Relaxed structures from a DFT study of these cases:
- C on O's site with added F near the interface of amorphous SiO2 on amorphous InGaZnO4 (model 2)
- C on O's site near the interface of amorphous SiO2 on amorphous InGaZnO4 (model 2)

They can include metastable forms and reference structures, such as a clean host or a free molecule. Learned potentials proposed many of the starting structures, and made any amorphous part.

A periodic cell (CFGa20In20O149Si35Zn20, charge +3), relaxed in r2SCAN:
246
Lattice="11 0 0 0 11 0 0 0 26.7144" pbc="T T T"
O 6.968 1.387 0.098
O 3.536 9.085 0.145
O 7.264 3.869 0.475
Zn 10.742 3.528 0.552
O 6.718 6.886 0.672
O 9.636 10.52 0.806
Zn 5.825 0.106 0.889
O 6.753 9.449 0.884
Ga 2.537 10.524 1.073
Zn 2.663 7.572 1.173
O 9.758 7.827 1.194
O 3.954 6.245 1.609
Zn 2.445 2.555 1.652
O 4.177 0.149 1.799
O 1.426 9.22 1.798
O 1.098 4.087 1.918
O 9.724 2.459 1.963
O 9.075 5.304 1.964
Zn 10.546 0.641 2.108
O 1.532 0.9 2.156
Zn 10.764 6.55 2.17
In 8.505 9.208 2.174
In 7.907 3.444 2.521
In 5.711 6.705 2.497
O 1.524 6.865 2.904
O 3.561 3.285 2.987
In 2.84 5.216 3.068
O 6.624 2.077 3.413
O 7.446 7.707 3.359
O 9.036 10.829 3.449
O 6.758 5.099 3.53
Ga 4.579 10.409 3.476
In 0.007 3.448 3.574
Ga 1.704 8.621 3.568
Ga 8.474 6.02 3.667
O 3.596 8.871 3.736
O 6.373 10.275 3.792
Zn 1.983 0.869 4.11
O 10.037 6.858 4.089
Zn 4.843 2.494 4.162
O 9.191 4.113 4.327
O 4.475 6.317 4.331
Ga 7.443 0.713 4.38
O 3.835 0.71 4.611
O 1.001 10.055 4.627
O 0.496 1.862 4.756
Zn 10.277 0.292 4.914
O 1.518 4.686 4.878
Zn 6.925 8.689 5.062
Ga 5.806 5.24 5.24
Ga 3.866 7.732 5.404
O 1.929 7.744 5.49
O 8.74 1.33 5.606
In 0.245 6.256 5.611
O 4.502 3.897 5.68
O 6.768 6.767 5.947
O 5.124 9.019 6.053
O 6.172 1.186 6.155
Ga 2.711 4.081 6.214
In 9.01 3.27 6.33
O 7.079 4.274 6.334
Ga 1.413 9.398 6.346
O 8.023 9.769 6.285
In 4.526 0.034 6.55
F 0.181 0.266 6.842
O 10.234 7.817 6.773
O 9.583 5.328 6.861
O 2.585 2.399 6.958
O 4.125 6.744 7.047
Zn 6.089 2.859 7.218
Ga 7.798 5.866 7.237
Zn 7.763 0.523 7.283
C 10.886 8.737 7.344
O 2.791 10.081 7.267
Ga 0.931 1.79 7.516
O 1.854 5.191 7.575
Zn 5.689 7.817 7.615
O 10.667 3.049 7.674
Ga 8.467 8.954 7.825
O 7.948 2.283 8.154
Zn 10.996 4.822 8.303
O 10.299 9.334 8.305
Ga 2.998 6.4 8.412
O 7.615 7.47 8.373
O 4.547 0.552 8.653
Zn 3.332 2.264 8.833
O 5.179 3.212 8.853
O 7.267 5.103 8.967
O 7.863 10.202 9.095
O 1.579 1.283 9.18
In 3.413 9.787 9.235
O 5.059 8.523 9.327
O 10.331 6.301 9.366
O 2.07 7.695 9.385
Ga 5.633 4.703 9.815
O 4.137 5.86 9.814
Ga 8.561 2.558 9.857
Ga 8.621 5.817 10.02
O 9.908 1.345 10.175
Ga 0.478 7.396 10.276
Zn 9.458 10.49 10.267
In 5.349 1.394 10.408
In 6.767 8.893 10.509
Ga 0.606 1.926 10.588
O 9.153 4.142 10.674
O 3.69 2.596 10.805
O 1.04 3.71 10.935
O 10.889 9.084 10.881
O 7.255 2.009 11.121
O 3.2 10.594 11.087
Ga 3.974 6.96 11.349
O 8.125 7.084 11.251
O 5.809 10.629 11.454
O 6.015 4.811 11.618
Ga 2.746 3.815 11.71
O 8.374 9.731 11.807
In 1.419 10.095 11.927
Zn 10.588 4.591 11.951
O 0.109 6.56 12.008
O 5.493 7.842 12.059
O 0.771 1.069 12.214
O 2.824 8.203 12.184
O 3.097 5.589 12.309
In 9.613 8.181 12.511
Zn 6.96 3.384 12.565
In 7.343 0.346 12.726
In 4.32 9.733 12.802
In 6.848 6.331 12.871
Zn 1.572 7.079 13.237
O 2.61 3.346 13.48
O 6.101 2.003 13.597
O 8.049 4.662 13.588
O 0.401 8.838 13.609
O 10.423 3.648 13.702
O 8.979 0.756 13.86
O 2.438 10.4 13.875
In 0.912 2.137 13.963
O 8.389 7.347 14.001
O 5.645 10.601 14.202
In 3.474 5.006 14.353
O 5.309 6.134 14.408
Si 9.171 4.132 14.661
Si 1.177 9.815 14.698
Si 5.561 1.108 14.853
O 0.154 0.039 15.039
O 2.154 6.528 15.081
O 8.95 9.479 15.204
Si 9.499 10.991 15.155
O 4.065 1.504 15.305
O 8.442 2.984 15.51
Si 8.223 8.073 15.457
O 4.065 8.166 15.613
Si 5.336 7.16 15.702
O 6.626 8.1 15.711
O 1.583 2.51 15.806
O 9.764 5.175 15.761
O 1.549 8.968 15.998
O 6.563 1.259 16.12
Si 2.578 7.732 16.143
Si 3.107 2.414 16.226
O 3.865 3.964 16.216
O 9.119 0.687 16.546
Si 8.004 1.852 16.573
O 8.88 7.361 16.722
O 5.162 6.164 16.96
Si 9.359 5.883 17.177
Si 4.665 4.719 17.493
O 3.133 1.938 17.741
O 2.656 7.396 17.695
O 5.903 3.824 17.925
O 8.163 5.087 17.904
O 8.028 2.432 18.065
O 10.55 6.09 18.232
O 0.704 0.777 18.415
Si 7.399 3.825 18.565
O 3.618 4.856 18.678
Si 1.962 1.76 18.842
Si 2.579 7.891 19.25
O 9.799 9.765 19.244
O 1.357 3.192 19.278
O 2.989 9.436 19.458
Si 10.807 0.024 19.559
Si 10.849 6.542 19.772
O 1.094 7.559 19.753
O 2.819 1.062 20.025
O 3.59 7.02 20.138
O 7.409 3.861 20.165
Si 3.785 5.43 20.199
O 9.901 1.125 20.355
O 9.659 7.416 20.455
Si 2.504 10.563 20.535
O 0.159 5.171 20.592
Si 9.238 8.977 20.596
O 0.908 10.436 20.602
Si 1.255 3.976 20.692
O 5.278 5.234 20.686
O 7.643 9.033 20.943
O 2.682 4.656 21.078
Si 6.497 4.455 21.365
Si 9.336 0.582 21.782
O 0.948 2.83 21.79
O 9.76 9.97 21.831
O 7.711 0.538 21.86
O 3.107 10.425 22
O 5.853 3.261 22.234
O 7.334 5.506 22.219
Si 7.175 10.012 22.179
O 5.586 9.867 22.282
O 9.973 1.5 22.953
Si 4.346 10.603 22.992
Si 0.405 2.235 23.169
O 4.813 1.108 23.325
O 8.821 7.419 23.333
O 9.612 4.993 23.37
Si 8.258 5.899 23.471
Si 5.27 2.621 23.568
O 7.771 9.74 23.679
O 1.325 1.182 24.021
O 0.439 3.447 24.233
O 3.925 3.363 24.159
O 0.946 5.99 24.248
Si 8.84 8.7 24.316
O 3.869 9.952 24.39
Si 10.773 4.886 24.455
O 6.427 2.779 24.714
O 3.197 7.368 24.811
O 10.274 9.252 24.75
O 7.523 5.641 24.861
Si 2.049 6.365 25.365
O 5.565 8.322 25.417
Si 3.991 8.678 25.353
Si 1.163 1.264 25.632
Si 3.442 3.517 25.683
O 8.161 8.213 25.744
O 2.743 4.955 25.907
O 10.235 4.911 26.011
O 10.725 1.807 26.2
O 2.341 2.356 26.239
Si 6.341 2.861 26.325
O 1.484 10.816 26.279
Si 6.737 8.239 26.488
Zn 8.933 1.049 26.625
O 4.736 3.138 26.648
O 1.282 7.147 26.571
In 10.982 9.002 26.648
In 8.37 5.734 26.708

A periodic cell (CFGa20In20O149Si35Zn20, charge +3), relaxed in r2SCAN:
246
Lattice="11 0 0 0 11 0 0 0 26.7144" pbc="T T T"
In 8.408 5.816 0.089
O 3.454 8.962 0.116
Zn 8.991 1.056 0.19
O 6.964 1.415 0.195
O 7.228 3.914 0.435
Zn 10.759 3.444 0.517
O 6.594 6.841 0.623
O 6.678 9.426 0.818
Zn 5.806 0.115 0.923
O 9.705 10.429 0.942
O 9.619 7.661 1.119
Ga 2.48 10.377 1.107
Zn 2.578 7.482 1.159
Zn 2.425 2.348 1.657
O 3.773 6.144 1.688
O 4.168 10.925 1.811
O 9.579 2.375 1.895
O 1.069 3.877 1.943
O 1.403 9 1.872
In 8.382 9.131 2.113
O 1.596 0.695 2.199
O 8.969 5.257 2.171
Zn 10.54 6.527 2.335
Zn 10.546 0.497 2.405
In 7.788 3.383 2.402
In 5.602 6.529 2.436
O 3.551 3.153 2.94
In 2.711 5.037 3.104
O 1.265 6.619 3.151
O 7.253 7.644 3.211
O 6.657 1.951 3.421
O 6.663 4.898 3.437
In 10.922 3.211 3.53
Ga 4.486 10.141 3.473
O 8.854 10.676 3.454
Ga 1.554 8.41 3.673
O 6.269 10.137 3.817
Ga 8.244 6.104 3.867
O 3.438 8.642 3.856
Zn 4.821 2.218 3.987
Zn 1.9 0.719 4.337
O 0.094 1.33 4.278
O 9.812 7.031 4.275
Ga 7.374 0.561 4.435
O 4.425 6.075 4.402
O 3.821 0.481 4.57
O 9.582 4.266 4.664
O 0.797 9.75 4.82
O 1.566 4.399 4.946
Zn 6.841 8.562 5.005
Ga 5.792 4.947 5.139
Zn 9.978 10.753 5.087
In 0.056 5.875 5.433
O 7.112 6.483 5.513
Ga 3.766 7.484 5.478
O 4.621 3.475 5.599
O 8.705 1.22 5.662
O 1.776 7.457 5.682
O 5.087 8.786 6.046
O 8.277 9.586 5.978
Ga 2.801 3.501 6.05
O 6.208 0.891 6.25
O 2.268 1.726 6.257
O 7.09 4.128 6.322
In 9.071 3.149 6.402
Ga 1.319 9.109 6.493
In 4.43 10.872 6.548
O 9.667 5.428 7.146
Ga 7.768 5.759 7.132
O 4.05 6.56 7.129
F 0.015 10.934 7.107
Zn 6.082 2.668 7.171
Zn 7.851 0.444 7.35
O 2.714 9.877 7.327
Ga 0.936 1.53 7.498
O 10.845 2.981 7.535
Ga 8.507 8.766 7.547
O 2.737 4.024 7.816
Zn 5.449 7.75 7.766
O 0.377 8.328 7.985
O 8.052 2.276 8.142
O 7.388 7.412 8.061
C 10.184 7.966 8.198
Ga 3.028 5.769 8.431
O 4.405 0.71 8.579
Zn 0.028 4.583 8.584
O 8.208 10.108 8.844
Zn 3.336 2.482 8.865
O 5.41 3.13 8.905
O 7.276 5.088 8.925
O 1.296 5.921 9.067
O 1.677 1.295 9.162
O 10.028 7.221 9.25
O 5.269 8.965 9.187
In 3.427 9.931 9.323
Ga 8.637 2.698 9.816
O 4.292 5.895 9.809
Ga 5.677 4.673 9.86
Ga 8.521 6.002 9.875
O 2.63 8.017 9.969
O 9.978 1.454 10.108
O 9.528 4.428 10.206
Ga 0.88 7.41 10.163
Zn 9.643 10.557 10.17
In 5.372 1.489 10.376
In 6.852 9.056 10.474
Ga 0.692 1.92 10.588
O 0.078 9.191 10.748
O 3.803 2.818 10.791
O 1.075 3.69 10.957
O 7.381 2.209 11.115
Ga 3.845 7.199 11.243
O 8.117 7.211 11.157
O 3.357 10.766 11.21
O 5.959 10.797 11.421
O 6.152 4.892 11.62
Ga 2.774 3.968 11.688
O 8.496 9.871 11.672
Zn 10.677 4.706 11.896
O 0.178 6.666 11.862
O 5.495 7.977 11.914
In 1.564 10.102 11.965
O 0.785 1.057 12.193
O 3.053 5.752 12.248
In 9.715 8.277 12.344
O 2.936 8.361 12.547
Zn 6.992 3.502 12.645
In 7.476 0.506 12.663
In 6.833 6.492 12.811
In 4.416 9.85 12.878
Zn 1.568 7.165 13.27
O 2.663 3.453 13.444
O 8.16 4.827 13.508
O 6.148 2.083 13.568
O 10.48 3.733 13.62
O 0.4 8.93 13.602
O 9.062 0.875 13.84
In 0.984 2.175 13.897
O 8.413 7.538 13.864
O 2.421 10.591 13.95
O 5.748 10.696 14.217
In 3.492 5.115 14.317
O 5.324 6.222 14.368
Si 9.241 4.235 14.596
Si 1.182 9.907 14.715
Si 5.618 1.209 14.844
O 0.155 0.105 15.094
O 2.157 6.573 15.099
Si 9.515 0.1 15.161
O 8.888 9.627 15.208
O 4.112 1.589 15.278
O 8.447 3.102 15.415
Si 8.251 8.174 15.369
O 4.081 8.227 15.638
O 1.607 2.585 15.74
O 9.836 5.227 15.736
Si 5.351 7.22 15.689
O 6.66 8.129 15.664
O 1.554 9.012 15.986
O 6.593 1.409 16.119
Si 2.586 7.785 16.147
Si 3.123 2.483 16.189
O 3.878 4.031 16.192
O 9.141 0.835 16.532
Si 8.041 2.008 16.539
O 8.962 7.439 16.594
O 5.165 6.217 16.937
Si 9.39 5.971 17.124
Si 4.663 4.776 17.479
O 3.104 1.988 17.701
O 2.642 7.429 17.696
O 5.918 3.908 17.921
O 8.149 5.241 17.859
O 8.101 2.61 18.019
O 10.564 6.151 18.202
O 0.684 0.795 18.388
Si 7.418 3.966 18.546
O 3.613 4.885 18.665
Si 1.945 1.778 18.809
O 9.792 9.77 19.213
O 1.327 3.192 19.284
Si 2.575 7.899 19.257
Si 10.786 0.041 19.532
O 2.975 9.445 19.456
Si 10.84 6.549 19.762
O 1.103 7.545 19.786
O 2.818 1.073 19.976
O 7.419 3.972 20.15
O 3.603 7.032 20.131
Si 3.758 5.436 20.198
O 9.862 1.124 20.333
O 9.643 7.42 20.43
Si 2.488 10.588 20.512
O 0.106 5.16 20.568
Si 9.219 8.979 20.56
O 0.891 10.47 20.581
Si 1.213 3.975 20.697
O 5.227 5.199 20.729
O 7.62 9.027 20.898
O 2.631 4.682 21.062
Si 6.469 4.439 21.383
O 7.68 0.516 21.841
Si 9.305 0.567 21.76
O 0.927 2.842 21.819
O 9.74 9.959 21.801
O 3.084 10.462 21.979
Si 7.142 9.987 22.146
O 5.863 3.188 22.211
O 7.247 5.474 22.309
O 5.551 9.829 22.26
O 9.951 1.47 22.934
Si 4.317 10.565 22.984
Si 0.38 2.195 23.181
O 8.801 7.366 23.346
O 4.82 1.049 23.361
O 9.544 4.915 23.398
Si 8.217 5.857 23.528
Si 5.276 2.569 23.56
O 7.74 9.695 23.638
O 1.294 1.124 24.025
O 3.929 3.314 24.151
O 0.874 5.917 24.242
O 0.381 3.379 24.277
Si 8.791 8.664 24.307
O 3.788 9.884 24.352
Si 10.706 4.816 24.483
O 6.432 2.728 24.71
O 3.127 7.285 24.771
O 10.223 9.205 24.764
O 7.542 5.638 24.951
Si 1.99 6.284 25.345
Si 3.909 8.605 25.31
O 5.487 8.268 25.353
Si 1.158 1.16 25.643
Si 3.423 3.445 25.674
O 8.082 8.207 25.731
O 2.687 4.872 25.89
O 10.196 4.859 26.054
O 10.749 1.726 26.243
O 2.361 2.246 26.229
Si 6.337 2.854 26.314
O 1.455 10.698 26.284
Si 6.64 8.199 26.441
O 4.729 3.111 26.639
O 1.222 7.066 26.555
In 10.924 8.917 26.652

A periodic cell (CFGa20In20O149Si35Zn20, charge +3), relaxed in r2SCAN:
246
Lattice="11 0 0 0 11 0 0 0 26.7144" pbc="T T T"
In 8.442 5.735 0.084
O 3.504 8.951 0.137
Zn 9.026 1.046 0.169
O 7.01 1.394 0.159
Zn 10.772 3.421 0.497
O 7.249 3.888 0.531
O 6.733 6.838 0.716
Zn 5.888 0.098 0.916
O 6.749 9.393 0.899
O 9.727 10.434 0.967
Ga 2.544 10.4 1.063
Zn 2.646 7.459 1.193
O 9.714 7.675 1.222
Zn 2.426 2.411 1.596
O 3.937 6.136 1.639
O 9.626 2.342 1.822
O 1.418 9.08 1.826
O 4.227 10.957 1.764
O 1.082 3.953 1.91
O 1.649 0.739 2.137
O 9.118 5.205 2.094
In 8.454 9.082 2.196
Zn 10.619 0.574 2.321
Zn 10.712 6.45 2.284
In 7.875 3.303 2.518
In 5.722 6.511 2.51
O 3.531 3.153 2.932
O 1.464 6.707 2.947
In 2.802 5.074 3.06
O 6.655 1.843 3.369
O 7.456 7.496 3.43
Ga 4.535 10.149 3.411
In 10.956 3.381 3.541
O 8.882 10.628 3.513
O 6.749 4.921 3.563
Ga 1.6 8.468 3.611
Ga 8.495 5.859 3.806
O 3.486 8.667 3.769
O 6.305 10.025 3.796
Zn 4.852 2.232 3.927
Zn 1.953 0.782 4.208
O 0.16 1.468 4.204
Ga 7.364 0.475 4.433
O 9.164 3.949 4.39
O 4.394 6.094 4.359
O 10.05 6.648 4.427
O 3.856 0.495 4.492
O 0.832 9.863 4.719
O 1.531 4.412 4.931
Zn 10.116 10.954 4.986
Zn 6.792 8.484 5.069
Ga 5.719 4.987 5.213
Ga 3.751 7.532 5.423
O 4.588 3.469 5.526
O 1.785 7.61 5.545
O 8.696 1.114 5.675
In 0.319 5.957 5.898
Ga 2.786 3.457 5.991
O 6.571 6.546 6.064
O 5.003 8.837 6.054
O 6.184 0.847 6.195
O 2.299 1.668 6.223
O 8.065 9.475 6.179
In 8.988 3.088 6.335
O 7.021 4.04 6.3
Ga 1.296 9.236 6.404
In 4.366 10.895 6.482
F 0.022 10.954 7.041
Zn 6.055 2.58 7.14
O 9.416 5.244 7.126
O 3.933 6.572 7.056
Zn 7.801 0.319 7.319
Ga 7.575 5.569 7.288
O 2.67 9.927 7.307
Ga 0.942 1.553 7.447
O 10.8 2.943 7.415
Zn 5.496 7.608 7.622
Ga 8.525 8.657 7.677
O 2.847 3.903 7.771
O 1.052 5.849 7.905
O 0.427 8.489 7.942
O 8.012 2.184 8.109
Ga 2.876 5.711 8.242
C 10.297 8.024 8.223
O 7.591 7.254 8.446
Zn 10.768 4.554 8.531
O 4.403 0.532 8.573
Zn 3.347 2.382 8.824
O 5.361 2.923 8.874
O 8.167 10.046 8.931
O 7.047 4.912 9.061
O 1.618 1.387 9.157
O 5.2 8.608 9.232
In 3.444 9.74 9.244
O 10.229 7.275 9.284
Ga 8.468 2.741 9.777
O 4 5.695 9.783
Ga 8.289 6.043 9.842
O 2.486 7.788 9.793
Ga 5.384 4.443 9.951
O 9.428 4.503 10.148
O 9.88 1.567 10.174
Zn 9.551 10.661 10.218
In 5.247 1.342 10.384
Ga 0.769 7.703 10.35
Ga 0.604 2.085 10.521
In 6.84 8.962 10.454
O 3.901 2.988 10.795
O 1.044 3.88 10.824
O 0.071 9.399 10.812
O 7.262 2.199 11.103
Ga 3.793 7.133 11.128
O 3.403 10.77 11.082
O 8.094 7.195 11.235
O 5.958 10.695 11.414
Ga 2.73 4.061 11.651
O 5.948 4.902 11.671
O 8.467 9.867 11.712
Zn 10.583 4.793 11.828
O 0.124 6.76 11.889
O 5.409 7.92 11.917
In 1.581 10.33 11.951
O 0.849 1.272 12.149
O 2.987 5.828 12.284
O 2.826 8.436 12.319
In 9.647 8.327 12.466
In 7.441 0.517 12.644
Zn 6.851 3.503 12.616
In 6.762 6.472 12.829
In 4.416 9.773 12.815
Zn 1.585 7.251 13.266
O 2.592 3.527 13.407
O 6.106 2.038 13.549
O 8.049 4.813 13.493
O 10.408 3.821 13.567
O 0.382 8.953 13.622
O 9.052 0.884 13.801
In 0.909 2.307 13.911
O 8.347 7.512 13.924
O 2.417 10.591 13.912
O 5.671 10.664 14.207
In 3.458 5.155 14.324
O 5.293 6.26 14.414
Si 9.159 4.268 14.569
Si 1.168 9.941 14.703
Si 5.563 1.179 14.829
Si 9.502 0.116 15.128
O 0.147 0.155 15.057
O 2.143 6.644 15.096
O 4.069 1.62 15.246
O 8.895 9.628 15.165
O 8.424 3.096 15.387
Si 8.222 8.194 15.409
O 4.066 8.277 15.648
O 1.584 2.652 15.746
O 9.758 5.263 15.707
Si 5.329 7.262 15.729
O 6.637 8.174 15.735
O 1.557 9.086 15.996
O 6.557 1.395 16.091
Si 3.103 2.512 16.182
O 3.858 4.062 16.191
Si 2.571 7.843 16.162
O 9.106 0.833 16.5
Si 8.003 2.005 16.511
O 8.955 7.479 16.632
O 5.131 6.257 16.972
Si 9.372 5.993 17.125
Si 4.649 4.799 17.484
O 3.104 1.976 17.677
O 2.63 7.471 17.704
O 5.91 3.926 17.894
O 8.139 5.252 17.86
O 8.073 2.612 17.989
O 10.564 6.152 18.186
O 0.71 0.779 18.408
Si 7.405 3.971 18.533
O 3.614 4.881 18.683
Si 1.97 1.77 18.812
O 9.848 9.752 19.242
O 1.356 3.19 19.267
Si 2.584 7.907 19.279
O 2.989 9.448 19.501
Si 10.822 0.036 19.568
Si 10.848 6.538 19.753
O 1.114 7.53 19.796
O 2.864 1.079 19.971
O 7.413 3.973 20.133
O 3.624 7.032 20.131
Si 3.766 5.435 20.217
O 9.877 1.113 20.348
O 9.657 7.405 20.435
O 0.104 5.14 20.542
Si 9.255 8.969 20.586
O 0.933 10.505 20.633
Si 2.532 10.609 20.551
Si 1.223 3.968 20.682
O 5.228 5.184 20.763
O 7.66 9.02 20.926
O 2.625 4.693 21.069
Si 6.493 4.438 21.392
Si 9.338 0.56 21.784
O 0.939 2.822 21.785
O 9.779 9.951 21.823
O 7.716 0.504 21.877
O 3.149 10.509 22.011
O 5.925 3.175 22.225
Si 7.19 9.973 22.184
O 7.289 5.476 22.3
O 5.599 9.818 22.283
O 9.987 1.469 22.949
Si 4.385 10.569 23.022
Si 0.42 2.197 23.169
O 4.912 1.042 23.419
O 9.588 4.922 23.391
O 8.835 7.362 23.371
Si 8.253 5.851 23.532
Si 5.348 2.574 23.589
O 7.79 9.683 23.676
O 1.353 1.132 23.992
O 3.987 3.319 24.146
O 0.444 3.396 24.244
O 0.926 5.934 24.244
Si 8.846 8.651 24.346
O 3.876 9.863 24.381
Si 10.761 4.827 24.466
O 6.494 2.779 24.739
O 3.191 7.28 24.784
O 10.28 9.186 24.801
O 7.567 5.615 24.949
Si 3.98 8.585 25.345
Si 2.041 6.291 25.357
O 5.556 8.23 25.432
Si 1.208 1.16 25.61
Si 3.474 3.451 25.666
O 8.153 8.186 25.775
O 2.736 4.873 25.887
O 10.244 4.852 26.032
O 10.792 1.714 26.193
O 2.397 2.26 26.203
O 1.523 10.706 26.243
Si 6.38 2.853 26.349
Si 6.723 8.18 26.507
O 4.764 3.103 26.645
O 1.28 7.061 26.573
In 10.975 8.927 26.705

A periodic cell (CFGa20In20O149Si35Zn20, charge +3), relaxed in r2SCAN:
246
Lattice="11 0 0 0 11 0 0 0 26.7144" pbc="T T T"
O 6.971 1.386 0.036
In 8.391 5.783 0.066
O 3.528 9.074 0.11
O 7.306 3.862 0.482
Zn 10.736 3.532 0.641
O 6.653 6.895 0.628
Zn 5.8 0.134 0.833
O 6.705 9.468 0.832
O 9.614 10.509 0.771
Zn 2.641 7.568 1.142
O 9.722 7.8 1.138
Ga 2.532 10.507 1.055
O 3.879 6.239 1.639
Zn 2.453 2.522 1.69
O 4.164 0.141 1.776
O 1.441 9.177 1.769
O 1.103 4.032 2.019
Zn 10.513 0.631 2.073
O 9.779 2.474 2.099
O 9.022 5.355 2.063
In 8.464 9.204 2.114
O 1.507 0.875 2.187
Zn 10.646 6.566 2.259
In 5.673 6.689 2.459
In 7.952 3.507 2.554
O 3.565 3.266 3.024
O 1.426 6.835 3.004
In 2.788 5.188 3.079
O 7.355 7.772 3.258
O 6.662 2.09 3.377
Ga 4.588 10.386 3.447
O 9.057 10.79 3.432
O 6.705 5.055 3.471
Ga 1.721 8.609 3.538
In 0.035 3.364 3.707
O 3.606 8.841 3.721
O 6.377 10.293 3.78
Ga 8.319 6.142 3.883
Zn 1.984 0.828 4.121
O 9.931 6.989 4.119
Zn 4.884 2.468 4.156
Ga 7.473 0.721 4.322
O 4.511 6.303 4.35
O 9.244 4.148 4.426
O 3.846 0.681 4.583
O 1.039 10.041 4.586
Zn 10.268 0.196 4.938
O 1.533 4.672 4.926
O 0.551 1.79 4.987
Zn 6.938 8.705 5.047
Ga 5.851 5.205 5.197
Ga 3.882 7.704 5.408
In 0.236 6.305 5.501
O 1.965 7.698 5.546
O 8.762 1.332 5.56
O 7.197 6.65 5.563
O 4.561 3.875 5.69
O 5.133 8.999 6.039
O 6.148 1.216 6.118
Ga 2.77 4.052 6.219
O 10.582 8.547 6.348
Ga 1.356 9.338 6.311
In 9.019 3.278 6.364
O 7.096 4.298 6.39
O 7.925 9.791 6.357
In 4.506 0.039 6.523
F 0.156 0.04 6.947
O 2.649 2.334 6.889
O 9.723 5.515 6.873
O 4.212 6.719 7.046
Zn 7.763 0.536 7.211
Zn 6.079 2.851 7.211
Ga 7.864 5.908 7.201
O 2.748 10.017 7.238
Ga 0.935 1.731 7.315
O 10.72 3.05 7.589
C 10.382 8.509 7.628
O 2.014 5.066 7.671
Zn 5.555 7.976 7.72
Ga 8.462 8.9 7.854
O 7.993 2.238 8.135
O 7.378 7.474 8.164
Zn 0.114 4.8 8.283
O 0.416 8.487 8.34
Ga 3.146 6.288 8.46
O 4.553 0.59 8.611
Zn 3.319 2.294 8.786
O 5.279 3.186 8.899
O 7.449 5.073 8.944
O 1.574 1.265 9.048
In 3.335 9.959 9.236
O 7.947 10.054 9.195
O 4.93 8.631 9.412
O 10.39 6.16 9.451
Ga 5.803 4.699 9.805
O 4.377 5.86 9.779
O 2.317 7.384 9.769
Ga 8.59 2.487 9.862
O 9.95 1.279 10.098
Ga 8.71 5.692 10.132
Ga 0.501 7.408 10.218
In 5.346 1.443 10.416
Zn 9.428 10.482 10.416
Ga 0.649 1.896 10.504
In 6.707 8.891 10.577
O 3.627 2.578 10.74
O 9.154 4.019 10.799
O 1.044 3.696 10.862
O 10.854 9.069 10.89
O 7.291 1.934 11.114
O 3.125 10.641 11.113
Ga 3.832 7.078 11.197
O 8.129 7.054 11.221
O 5.755 10.658 11.469
Ga 2.751 3.86 11.642
O 6.145 4.734 11.607
O 8.326 9.698 11.898
Zn 10.664 4.577 11.974
O 0.098 6.567 12.034
O 5.443 7.829 12.018
In 1.371 10.085 11.976
O 0.736 1.081 12.167
O 3.102 5.631 12.219
O 2.81 8.278 12.315
In 9.598 8.129 12.523
Zn 7.12 3.35 12.564
In 7.294 0.326 12.771
In 6.8 6.319 12.847
In 4.276 9.765 12.842
Zn 1.538 7.107 13.256
O 2.612 3.386 13.414
O 6.096 2.04 13.576
O 8.081 4.684 13.618
O 0.361 8.882 13.632
O 10.456 3.656 13.721
O 8.936 0.782 13.879
In 0.944 2.131 13.921
O 2.378 10.494 13.918
O 8.328 7.352 13.998
O 5.606 10.65 14.223
In 3.465 5.051 14.286
O 5.293 6.162 14.409
Si 9.208 4.151 14.679
Si 1.134 9.858 14.73
Si 5.541 1.176 14.847
O 0.108 0.074 15.076
O 2.136 6.541 15.08
Si 9.456 0.008 15.171
O 8.924 9.489 15.196
O 4.045 1.579 15.284
Si 8.186 8.089 15.45
O 8.488 3.005 15.543
O 4.033 8.196 15.601
Si 5.311 7.198 15.697
O 6.592 8.148 15.714
O 1.57 2.575 15.762
O 9.795 5.205 15.773
O 1.518 8.983 16.008
O 6.532 1.338 16.117
Si 2.552 7.749 16.138
Si 3.086 2.488 16.205
O 3.844 4.032 16.197
O 9.054 0.675 16.572
Si 7.987 1.884 16.587
O 8.844 7.374 16.714
O 5.144 6.217 16.967
Si 9.358 5.911 17.177
Si 4.649 4.766 17.482
O 3.099 2.01 17.721
O 2.636 7.419 17.693
O 5.894 3.875 17.91
O 8.174 5.104 17.914
O 7.999 2.455 18.084
O 10.547 6.138 18.231
O 0.68 0.828 18.399
Si 7.382 3.859 18.568
O 3.615 4.883 18.683
Si 1.939 1.811 18.826
Si 2.568 7.92 19.245
O 9.789 9.805 19.228
O 1.326 3.228 19.295
O 2.978 9.467 19.449
Si 10.791 0.068 19.544
Si 10.839 6.577 19.774
O 1.088 7.59 19.767
O 2.81 1.101 19.991
O 3.584 7.054 20.131
O 7.379 3.901 20.169
Si 3.772 5.463 20.202
O 9.887 1.161 20.354
O 9.645 7.452 20.447
Si 2.494 10.607 20.511
O 0.135 5.207 20.602
Si 9.224 9.012 20.574
O 0.898 10.482 20.584
Si 1.234 4.015 20.707
O 5.256 5.272 20.721
O 7.628 9.069 20.915
O 2.661 4.698 21.08
Si 6.465 4.464 21.381
Si 9.322 0.606 21.774
O 0.935 2.875 21.819
O 9.747 9.996 21.816
O 7.697 0.566 21.855
O 3.098 10.498 21.979
O 5.805 3.248 22.213
Si 7.157 10.038 22.156
O 7.298 5.474 22.287
O 5.567 9.892 22.26
O 9.962 1.509 22.958
Si 4.331 10.623 22.982
Si 0.392 2.246 23.184
O 8.799 7.41 23.334
O 4.828 1.103 23.383
O 9.584 4.974 23.426
Si 8.239 5.892 23.517
Si 5.261 2.632 23.575
O 7.754 9.748 23.652
O 1.305 1.187 24.042
O 3.909 3.359 24.173
O 0.411 3.427 24.282
O 0.921 5.963 24.259
Si 8.816 8.707 24.295
O 3.818 9.937 24.35
Si 10.748 4.867 24.508
O 6.431 2.842 24.7
O 10.251 9.266 24.726
O 3.18 7.346 24.784
O 7.537 5.673 24.929
Si 3.967 8.668 25.31
Si 2.038 6.349 25.354
O 5.544 8.325 25.351
Si 1.148 1.28 25.653
Si 3.445 3.514 25.702
O 8.135 8.253 25.731
O 2.736 4.95 25.922
O 10.239 4.898 26.074
O 10.712 1.808 26.256
O 2.343 2.353 26.269
Si 6.365 2.89 26.315
O 1.462 10.821 26.289
Si 6.696 8.247 26.445
Zn 8.91 0.995 26.518
O 1.272 7.148 26.55
In 10.965 8.977 26.614
O 4.754 3.15 26.653
